Relaxed structures from a DFT study of O at the coincidence interface of Cu(111) with C-terminated 3C-SiC(-1-1-1)

They can include metastable forms and reference structures, such as a clean host or a free molecule. Learned potentials proposed many of the starting structures, and made any amorphous part.

A slab (C36Cu91OSi36, net moment 8.9 μB), relaxed in r2SCAN with the first 31 atoms held:
164
Lattice="8.8487 2.1895 0 -6.3205 6.5684 0 0 0 35.66" pbc="T T F"
C 0.001 0 13.914
C 5.888 1.47 13.917
C -2.095 2.189 13.915
C 0.859 2.925 13.917
C 3.794 3.649 13.915
C -1.263 5.109 13.92
C 1.683 5.848 13.915
C 4.634 6.553 13.917
C -3.376 7.29 13.915
Si -0.4 1.71 14.564
Si 2.542 2.425 14.586
Si 5.479 3.177 14.586
Si -2.523 3.885 14.578
Si 0.427 4.629 14.578
Si 3.36 5.345 14.586
Si -4.638 6.062 14.564
Si -1.692 6.812 14.578
Si 1.25 7.555 14.564
Cu 0.001 0 16.609
Cu 1.297 2.202 16.744
Cu 6.296 2.211 16.744
Cu 3.789 6.535 16.744
Cu -1.202 2.198 16.786
Cu 3.759 2.184 16.779
Cu 2.542 4.412 16.779
Cu 5.08 4.352 16.779
Cu -3.814 6.511 16.786
Cu 1.227 6.617 16.786
Cu -2.509 4.326 16.877
Cu 0.038 4.421 16.877
Cu -1.317 6.58 16.877
O -0.553 7.904 4.969
C 5.912 1.47 6.279
C 2.957 0.733 6.497
C 0.833 2.91 6.498
C 3.781 3.652 6.494
C -4.211 4.379 6.497
C 6.733 4.369 6.507
C -1.26 5.115 6.499
C 1.69 5.827 6.495
C 2.521 8.749 6.507
Si -0.429 1.695 6.939
Si 2.522 2.433 6.929
Si -2.527 3.892 6.935
Si 0.422 4.616 6.93
Si 3.374 5.353 6.936
Si -4.633 6.081 6.933
Si 5.452 3.17 6.963
Si -1.696 6.802 6.971
Si 1.273 7.516 6.962
C -0.422 1.702 8.882
C 2.528 2.434 8.877
C 5.479 3.153 8.876
C -2.525 3.892 8.879
C 0.423 4.623 8.878
C 3.374 5.353 8.88
C -4.632 6.083 8.877
C -1.676 6.821 8.876
C 1.257 7.542 8.876
Si 1.265 1.217 9.495
Si 4.209 1.949 9.503
Si 7.165 2.676 9.499
Si -0.839 3.406 9.498
Si 2.108 4.137 9.496
Si 5.06 4.864 9.497
Si -2.948 5.594 9.496
Si 0.004 6.322 9.504
Si 2.95 7.056 9.495
C 1.265 1.216 11.39
C 4.21 1.946 11.394
C 7.164 2.676 11.391
C -0.837 3.407 11.393
C 2.109 4.139 11.392
C 5.061 4.862 11.391
C -2.948 5.593 11.39
C -0.001 6.328 11.394
C 2.95 7.056 11.389
Si 0.001 0 12.017
Si 5.897 1.464 12.025
Si -2.099 2.19 12.024
Si 0.85 2.92 12.024
Si 3.794 3.65 12.025
Si -1.262 5.108 12.03
Si 1.684 5.843 12.024
Si 4.635 6.564 12.022
Si -3.372 7.293 12.024
Cu 0.017 1.449 18.833
Cu -5.07 5.824 18.833
Cu 1.263 8.043 18.833
Cu 2.539 1.443 18.871
Cu 5.059 1.477 18.89
Cu -1.25 3.642 18.9
Cu 1.282 3.633 18.889
Cu 3.793 3.645 18.888
Cu 6.326 3.66 18.871
Cu -2.536 5.824 18.9
Cu -0.004 5.848 18.901
Cu 2.513 5.833 18.871
Cu 5.038 5.826 18.889
Cu 1.262 0.716 20.917
Cu -2.533 2.914 20.945
Cu 0.007 2.903 20.937
Cu 2.534 2.902 20.945
Cu 5.059 2.921 20.946
Cu 7.588 2.915 20.918
Cu -3.807 5.099 20.937
Cu 1.262 5.097 20.946
Cu 3.78 5.099 20.945
Cu -2.527 7.291 20.945
Cu 0.002 7.302 20.94
Cu 2.521 7.294 20.918
Cu -1.266 5.1 20.953
Cu -1.268 2.175 22.997
Cu 1.261 2.17 22.998
Cu 3.792 2.175 23.006
Cu 6.32 2.181 22.998
Cu -2.539 4.368 23.002
Cu -0.006 4.362 23.002
Cu 2.519 4.36 23.006
Cu 5.048 4.37 23.005
Cu -3.801 6.555 22.997
Cu -1.267 6.558 23.002
Cu 1.259 6.556 22.997
Cu 3.779 6.555 22.998
Cu 2.522 8.744 22.993
Cu -0.009 1.444 25.064
Cu 2.521 1.444 25.066
Cu 5.051 1.445 25.066
Cu -1.275 3.634 25.065
Cu 1.253 3.631 25.066
Cu 3.783 3.634 25.067
Cu 6.311 3.636 25.064
Cu -5.066 5.824 25.063
Cu -2.537 5.826 25.066
Cu -0.008 5.823 25.065
Cu 2.517 5.823 25.064
Cu 5.045 5.827 25.065
Cu 1.256 8.014 25.064
Cu 1.253 0.707 27.121
Cu -2.543 2.898 27.122
Cu -0.015 2.896 27.123
Cu 2.515 2.897 27.122
Cu 5.044 2.897 27.122
Cu 7.572 2.897 27.12
Cu -3.804 5.088 27.122
Cu -1.276 5.086 27.123
Cu 1.251 5.085 27.123
Cu 3.779 5.088 27.122
Cu -2.538 7.277 27.123
Cu -0.011 7.275 27.123
Cu 2.516 7.276 27.121
Cu -1.279 2.165 29.164
Cu 1.25 2.166 29.164
Cu 3.779 2.166 29.164
Cu 6.307 2.164 29.163
Cu -2.541 4.355 29.165
Cu -0.013 4.354 29.166
Cu 2.515 4.355 29.165
Cu 5.043 4.355 29.164
Cu -3.804 6.546 29.164
Cu -1.276 6.544 29.166
Cu 1.252 6.543 29.165
Cu 3.78 6.545 29.164
Cu 2.515 8.734 29.163
